Relaxed structures from a DFT study of AlCl3 adsorbed on α-cristobalite SiO2(101) with 4.9 Cl per nm²

They can include metastable forms and reference structures, such as a clean host or a free molecule. Learned potentials proposed many of the starting structures, and made any amorphous part.

A slab (AlCl11H8O56Si32), relaxed in r2SCAN+rVV10 with the first 40 atoms held:
108
Lattice="12.8567 0 0 -2.0524 12.6918 0 0 0 30" pbc="T T F"
H 7.08 2.814 5
H 3.353 5.987 5
H -0.375 9.16 5
H 8.755 12.333 5
H 1.73 0.184 5.474
H 10.859 3.357 5.474
H 7.132 6.53 5.474
H 3.405 9.703 5.474
O 5.86 1.102 6.332
O 2.133 4.275 6.332
O 11.262 7.448 6.332
O 7.535 10.621 6.332
Si 6.589 2.542 6.355
Si 2.862 5.715 6.355
Si -0.866 8.888 6.355
Si 8.264 12.061 6.355
Si 2.254 0.294 6.843
O 9.267 0.518 6.773
Si 11.383 3.467 6.843
O 5.539 3.691 6.773
Si 7.656 6.64 6.843
O 1.812 6.864 6.773
Si 3.929 9.813 6.843
O 10.941 10.037 6.773
O 0 2.816 6.898
O 9.129 5.989 6.898
O 5.402 9.162 6.898
O 1.675 12.335 6.898
Si 5.232 0.017 7.345
O 2.383 1.84 7.29
Si 1.505 3.19 7.345
O 11.512 5.013 7.29
Si 10.634 6.363 7.345
O 7.785 8.186 7.29
Si 6.907 9.536 7.345
O 4.058 11.358 7.29
O 7.806 2.577 7.414
O 4.078 5.75 7.414
O 0.351 8.923 7.414
O 9.48 12.096 7.414
Si 9.104 1.717 7.845
Si 5.375 4.891 7.841
Si 1.649 8.064 7.842
Si 10.779 11.239 7.844
O 10.406 2.676 7.865
O 6.679 5.847 7.866
O 2.953 9.019 7.865
O -0.774 12.192 7.866
O 5.265 0.653 8.831
O 1.534 3.829 8.832
O 10.672 6.989 8.835
O 6.936 10.162 8.838
O 8.916 1.104 9.324
O 5.17 4.282 9.318
O 1.448 7.455 9.32
O 10.583 10.644 9.332
Si 4.769 0.373 10.341
O 0.321 2.085 10.324
Si 1.037 3.534 10.34
Si 10.176 6.69 10.337
Si 6.418 9.886 10.34
O 9.443 5.256 10.358
O 5.697 8.443 10.359
O 2.005 11.615 10.355
O 11.048 0.607 10.82
Si 9.568 1.252 10.797
O 3.716 1.509 10.787
O 7.308 3.77 10.784
Si 5.833 4.43 10.783
O -0.014 4.671 10.805
O 3.58 6.938 10.802
Si 2.106 7.604 10.789
O 9.106 7.829 10.769
O -0.129 10.137 10.8
Si -1.601 10.793 10.796
O 5.388 11.032 10.799
O 9.707 2.807 11.206
O 5.986 5.986 11.191
O 2.261 9.157 11.198
O -1.479 12.336 11.242
Si 12.537 0.985 11.32
Si 8.793 4.124 11.306
Si 5.067 7.302 11.309
Si 1.364 10.49 11.315
O 6.021 0.443 11.356
O 2.283 3.592 11.364
O 11.409 6.765 11.369
O 7.675 9.923 11.365
O 8.612 0.483 11.835
Si 3.566 2.734 11.836
O 4.884 3.664 11.829
Si -0.161 5.904 11.844
O 1.154 6.833 11.829
Si 8.98 9.088 11.756
O 10.303 9.976 11.819
Si 5.234 12.262 11.845
Cl 12.536 1.728 13.192
Cl 8.724 4.762 13.224
Cl 5.034 7.938 13.228
Cl 1.322 11.135 13.222
Cl 3.314 2.068 13.717
Cl -0.439 5.272 13.733
Cl 8.718 8.286 13.663
Cl 4.929 11.596 13.715
Cl 8.552 11.693 14.264
Cl -1.399 9.861 15.233
Al 9.378 10.046 15.266
Cl 8.337 9.284 16.906

A slab (AlCl11H8O56Si32), relaxed in r2SCAN+rVV10 with the first 40 atoms held:
108
Lattice="12.8567 0 0 -2.0524 12.6918 0 0 0 30" pbc="T T F"
H 7.08 2.814 5
H 3.353 5.987 5
H -0.375 9.16 5
H 8.755 12.333 5
H 1.73 0.184 5.474
H 10.859 3.357 5.474
H 7.132 6.53 5.474
H 3.405 9.703 5.474
O 5.86 1.102 6.332
O 2.133 4.275 6.332
O 11.262 7.448 6.332
O 7.535 10.621 6.332
Si 6.589 2.542 6.355
Si 2.862 5.715 6.355
Si -0.866 8.888 6.355
Si 8.264 12.061 6.355
Si 2.254 0.294 6.843
O 9.267 0.518 6.773
Si 11.383 3.467 6.843
O 5.539 3.691 6.773
Si 7.656 6.64 6.843
O 1.812 6.864 6.773
Si 3.929 9.813 6.843
O 10.941 10.037 6.773
O 0 2.816 6.898
O 9.129 5.989 6.898
O 5.402 9.162 6.898
O 1.675 12.335 6.898
Si 5.232 0.017 7.345
O 2.383 1.84 7.29
Si 1.505 3.19 7.345
O 11.512 5.013 7.29
Si 10.634 6.363 7.345
O 7.785 8.186 7.29
Si 6.907 9.536 7.345
O 4.058 11.358 7.29
O 7.806 2.577 7.414
O 4.078 5.75 7.414
O 0.351 8.923 7.414
O 9.48 12.096 7.414
Si 9.105 1.719 7.844
Si 5.375 4.892 7.842
Si 1.648 8.064 7.841
Si 10.778 11.237 7.845
O 10.408 2.674 7.866
O 6.679 5.847 7.865
O 2.952 9.02 7.865
O -0.773 12.191 7.865
O 5.259 0.64 8.839
O 1.54 3.828 8.832
O 10.67 6.997 8.83
O 6.942 10.159 8.838
O 8.918 1.121 9.332
O 5.173 4.28 9.319
O 1.444 7.454 9.318
O 10.573 10.641 9.328
Si 4.732 0.369 10.338
O 0.321 2.094 10.329
Si 1.035 3.543 10.339
O 9.43 5.28 10.344
Si 10.16 6.721 10.336
Si 6.441 9.867 10.342
O 5.691 8.441 10.359
O 1.96 11.619 10.366
O 11.046 0.628 10.835
Si 9.577 1.287 10.801
O 3.703 1.52 10.786
O 7.309 3.776 10.792
Si 5.833 4.432 10.786
O -0.016 4.681 10.792
O 3.572 6.943 10.8
Si 2.098 7.603 10.788
O 9.117 7.875 10.763
O -0.163 10.121 10.813
Si -1.637 10.787 10.804
O 5.383 11.02 10.771
O 9.7 2.834 11.223
O 5.976 5.987 11.195
O 2.245 9.161 11.192
O -1.479 12.338 11.221
Si 12.545 0.989 11.323
Si 8.789 4.161 11.314
Si 5.059 7.303 11.311
Si 1.327 10.477 11.314
O 5.984 0.416 11.369
O 2.278 3.604 11.369
O 11.404 6.772 11.361
O 7.664 9.927 11.386
O 8.601 0.496 11.822
Si 3.559 2.745 11.839
O 4.882 3.662 11.829
Si -0.174 5.91 11.836
O 1.145 6.837 11.831
Si 8.96 9.072 11.844
O 10.267 10.013 11.84
Si 5.242 12.276 11.757
Cl 12.56 1.714 13.202
Cl 8.725 4.845 13.206
Cl 5.008 7.939 13.23
Cl 1.302 11.108 13.235
Cl 3.316 2.066 13.717
Cl -0.447 5.261 13.72
Cl 8.711 8.329 13.693
Cl 4.937 11.536 13.681
Cl 8.417 11.808 14.339
Cl 8.261 1.837 15.002
Al 6.638 12.493 15.207
Cl 5.952 11.489 16.902

A slab (AlCl11H8O56Si32), relaxed in r2SCAN+rVV10 with the first 40 atoms held:
108
Lattice="12.8567 0 0 -2.0524 12.6918 0 0 0 30" pbc="T T F"
H 7.08 2.814 5
H 3.353 5.987 5
H -0.375 9.16 5
H 8.755 12.333 5
H 1.73 0.184 5.474
H 10.859 3.357 5.474
H 7.132 6.53 5.474
H 3.405 9.703 5.474
O 5.86 1.102 6.332
O 2.133 4.275 6.332
O 11.262 7.448 6.332
O 7.535 10.621 6.332
Si 6.589 2.542 6.355
Si 2.862 5.715 6.355
Si -0.866 8.888 6.355
Si 8.264 12.061 6.355
Si 2.254 0.294 6.843
O 9.267 0.518 6.773
Si 11.383 3.467 6.843
O 5.539 3.691 6.773
Si 7.656 6.64 6.843
O 1.812 6.864 6.773
Si 3.929 9.813 6.843
O 10.941 10.037 6.773
O 0 2.816 6.898
O 9.129 5.989 6.898
O 5.402 9.162 6.898
O 1.675 12.335 6.898
Si 5.232 0.017 7.345
O 2.383 1.84 7.29
Si 1.505 3.19 7.345
O 11.512 5.013 7.29
Si 10.634 6.363 7.345
O 7.785 8.186 7.29
Si 6.907 9.536 7.345
O 4.058 11.358 7.29
O 7.806 2.577 7.414
O 4.078 5.75 7.414
O 0.351 8.923 7.414
O 9.48 12.096 7.414
Si 9.104 1.72 7.843
Si 5.376 4.89 7.846
Si 1.648 8.064 7.841
Si 10.779 11.237 7.843
O 10.409 2.672 7.867
O 6.678 5.849 7.865
O 2.953 9.02 7.865
O -0.775 12.193 7.865
O 5.263 0.644 8.837
O 1.534 3.818 8.834
O 10.666 7.005 8.83
O 6.947 10.162 8.835
O 8.9 1.126 9.33
O 5.189 4.277 9.325
O 1.446 7.457 9.319
O 10.582 10.63 9.322
Si 4.748 0.381 10.343
Si 1.046 3.558 10.349
O 9.451 5.263 10.319
Si 10.166 6.713 10.338
Si 6.449 9.873 10.338
O 0.332 2.111 10.398
O 5.708 8.445 10.369
O 1.972 11.633 10.374
O 11.053 0.623 10.778
Si 9.581 1.279 10.79
O 3.724 1.535 10.792
O 7.322 3.785 10.821
Si 5.843 4.433 10.797
O -0.004 4.703 10.781
O 3.58 6.949 10.79
Si 2.107 7.614 10.785
O 9.114 7.85 10.8
O -0.142 10.122 10.807
Si -1.617 10.781 10.791
O 5.389 11.022 10.762
O 9.705 2.822 11.233
O 5.985 5.992 11.194
O 2.265 9.171 11.185
O -1.47 12.335 11.203
Si 12.535 0.97 11.327
Si 8.813 4.163 11.315
Si 5.066 7.304 11.311
Si 1.345 10.486 11.319
O 6.011 0.424 11.361
O 2.301 3.637 11.357
O 11.409 6.774 11.366
O 7.685 9.945 11.369
O 8.642 0.463 11.825
Si 3.564 2.758 11.847
O 4.886 3.676 11.843
Si -0.16 5.921 11.836
O 1.152 6.858 11.834
Si 8.969 9.081 11.842
O 10.286 10.008 11.83
Si 5.259 12.275 11.757
Cl 12.436 1.57 13.25
Cl 8.818 4.908 13.187
Cl 5.001 7.922 13.235
Cl 1.315 11.109 13.241
Cl 4.992 11.438 13.646
Cl 3.243 2.071 13.706
Cl -0.41 5.239 13.712
Cl 8.689 8.447 13.73
Cl 6.879 2.205 14.151
Al 7.019 0.515 15.383
Cl 8.87 0.139 16.269
Cl 3.231 12.593 16.369

A slab (AlCl11H8O56Si32), relaxed in r2SCAN+rVV10 with the first 40 atoms held:
108
Lattice="12.8567 0 0 -2.0524 12.6918 0 0 0 30" pbc="T T F"
H 7.08 2.814 5
H 3.353 5.987 5
H -0.375 9.16 5
H 8.755 12.333 5
H 1.73 0.184 5.474
H 10.859 3.357 5.474
H 7.132 6.53 5.474
H 3.405 9.703 5.474
O 5.86 1.102 6.332
O 2.133 4.275 6.332
O 11.262 7.448 6.332
O 7.535 10.621 6.332
Si 6.589 2.542 6.355
Si 2.862 5.715 6.355
Si -0.866 8.888 6.355
Si 8.264 12.061 6.355
Si 2.254 0.294 6.843
O 9.267 0.518 6.773
Si 11.383 3.467 6.843
O 5.539 3.691 6.773
Si 7.656 6.64 6.843
O 1.812 6.864 6.773
Si 3.929 9.813 6.843
O 10.941 10.037 6.773
O 0 2.816 6.898
O 9.129 5.989 6.898
O 5.402 9.162 6.898
O 1.675 12.335 6.898
Si 5.232 0.017 7.345
O 2.383 1.84 7.29
Si 1.505 3.19 7.345
O 11.512 5.013 7.29
Si 10.634 6.363 7.345
O 7.785 8.186 7.29
Si 6.907 9.536 7.345
O 4.058 11.358 7.29
O 7.806 2.577 7.414
O 4.078 5.75 7.414
O 0.351 8.923 7.414
O 9.48 12.096 7.414
Si 9.103 1.718 7.841
Si 5.376 4.891 7.842
Si 1.65 8.066 7.843
Si 10.778 11.236 7.845
O 10.407 2.674 7.866
O 6.68 5.846 7.865
O 2.954 9.019 7.866
O -0.777 12.195 7.865
O 5.26 0.656 8.832
O 1.542 3.815 8.835
O 10.661 6.989 8.838
O 6.939 10.171 8.831
O 8.899 1.109 9.318
O 5.175 4.282 9.32
O 1.454 7.472 9.332
O 10.591 10.624 9.324
Si 4.757 0.37 10.34
Si 1.041 3.525 10.337
Si 10.139 6.723 10.34
Si 6.439 9.901 10.341
O 1.982 11.616 10.327
O 0.299 2.096 10.363
O 9.412 5.284 10.366
O 5.721 8.456 10.361
O 11.03 0.601 10.793
Si 9.557 1.264 10.784
O 3.712 1.513 10.798
O 7.301 3.769 10.808
Si 5.83 4.438 10.789
O -0.023 4.673 10.761
O 3.594 6.969 10.806
Si 2.124 7.628 10.797
O 9.114 7.878 10.789
O -0.14 10.128 10.827
Si -1.617 10.778 10.799
O 5.391 11.046 10.778
O 9.713 2.823 11.182
O 5.987 5.993 11.188
O 2.248 9.173 11.234
O -1.475 12.336 11.197
Si 12.516 0.958 11.31
Si 8.789 4.136 11.312
Si 5.088 7.323 11.318
Si 1.35 10.51 11.321
O 6.001 0.426 11.367
O 2.271 3.598 11.372
O 11.396 6.761 11.365
O 7.688 9.971 11.359
O 8.6 0.509 11.832
Si 3.561 2.741 11.844
O 4.872 3.676 11.831
Si -0.155 5.926 11.754
O 1.165 6.82 11.821
Si 8.957 9.1 11.843
O 10.279 10.019 11.839
Si 5.236 12.264 11.834
Cl 12.453 1.588 13.231
Cl 8.76 4.76 13.234
Cl 5.051 7.956 13.229
Cl 1.353 11.246 13.197
Cl 3.289 2.101 13.73
Cl -0.419 5.122 13.658
Cl 8.651 8.42 13.708
Cl 4.986 11.586 13.711
Cl -0.597 8.537 14.269
Cl 2.311 6.694 15.214
Al 0.231 6.886 15.264
Cl -0.803 6.119 16.903

A slab (Cl8H8O56Si32), relaxed in r2SCAN+rVV10 with the first 40 atoms held:
104
Lattice="12.8567 0 0 -2.0524 12.6918 0 0 0 26" pbc="T T F"
H 7.08 2.814 5
H 3.353 5.987 5
H -0.375 9.16 5
H 8.755 12.333 5
H 1.73 0.184 5.474
H 10.859 3.357 5.474
H 7.132 6.53 5.474
H 3.405 9.703 5.474
O 5.86 1.102 6.332
O 2.133 4.275 6.332
O 11.262 7.448 6.332
O 7.535 10.621 6.332
Si 6.589 2.542 6.355
Si 2.862 5.715 6.355
Si -0.866 8.888 6.355
Si 8.264 12.061 6.355
Si 2.254 0.294 6.843
O 9.267 0.518 6.773
Si 11.383 3.467 6.843
O 5.539 3.691 6.773
Si 7.656 6.64 6.843
O 1.812 6.864 6.773
Si 3.929 9.813 6.843
O 10.941 10.037 6.773
O 0 2.816 6.898
O 9.129 5.989 6.898
O 5.402 9.162 6.898
O 1.675 12.335 6.898
Si 5.232 0.017 7.345
O 2.383 1.84 7.29
Si 1.505 3.19 7.345
O 11.512 5.013 7.29
Si 10.634 6.363 7.345
O 7.785 8.186 7.29
Si 6.907 9.536 7.345
O 4.058 11.358 7.29
O 7.806 2.577 7.414
O 4.078 5.75 7.414
O 0.351 8.923 7.414
O 9.48 12.096 7.414
Si 9.104 1.718 7.843
Si 5.376 4.892 7.842
Si 1.649 8.064 7.842
Si 10.778 11.237 7.842
O 10.407 2.674 7.865
O 6.679 5.847 7.865
O 2.953 9.02 7.865
O -0.775 12.193 7.865
O 5.266 0.646 8.834
O 1.537 3.82 8.834
O 10.667 6.991 8.834
O 6.942 10.164 8.835
O 8.907 1.114 9.324
O 5.178 4.287 9.323
O 1.452 7.46 9.324
O 10.581 10.633 9.323
Si 4.775 0.401 10.351
O 0.314 2.14 10.407
Si 1.048 3.575 10.351
O 9.446 5.313 10.411
Si 10.177 6.749 10.351
O 5.718 8.484 10.406
Si 6.45 9.919 10.351
O 1.989 11.657 10.404
O 11.051 0.621 10.79
Si 9.576 1.281 10.786
O 3.736 1.559 10.776
O 7.324 3.794 10.784
Si 5.849 4.453 10.784
O 0.01 4.734 10.778
O 3.596 6.967 10.789
Si 2.122 7.627 10.786
O 9.137 7.908 10.771
O -0.132 10.139 10.788
Si -1.605 10.8 10.785
O 5.411 11.078 10.773
O 9.726 2.838 11.182
O 6 6.011 11.18
O 2.273 9.185 11.181
O -1.455 12.358 11.18
Si 12.533 0.979 11.321
Si 8.804 4.151 11.322
Si 5.079 7.324 11.321
Si 1.351 10.498 11.32
O 6.029 0.471 11.364
O 2.304 3.646 11.364
O 11.433 6.823 11.363
O 7.704 9.992 11.367
O 8.628 0.524 11.844
Si 3.581 2.776 11.831
O 4.903 3.697 11.844
Si -0.148 5.952 11.831
O 1.174 6.873 11.846
Si 8.982 9.123 11.83
O 10.303 10.046 11.845
Si 5.255 12.294 11.83
Cl 12.456 1.562 13.256
Cl 8.719 4.731 13.256
Cl 5.001 7.907 13.255
Cl 1.272 11.084 13.253
Cl 3.298 2.086 13.702
Cl -0.433 5.263 13.702
Cl 8.704 8.426 13.7
Cl 4.975 11.599 13.7
